Relaxed structures from a DFT study of the gas-phase insertion SiH2I2 + SiCl2 → SiH2ISiCl2I

They can include metastable forms and fragments. Learned potentials proposed many of the starting structures.

A free molecule (2 Cl, 2 H, 2 I and 2 Si atoms, singlet), relaxed in ωB97X-D3(BJ):
8
pbc="F F F"
Cl 0.505 1.508 -2.223
Si -0.518 0.315 -0.92
Cl -2.222 1.28 -0.364
I -1.081 -1.752 -2.003
Si 0.78 -0.12 0.943
H 2.002 -0.858 0.549
H 1.125 1.134 1.652
I -0.59 -1.507 2.366
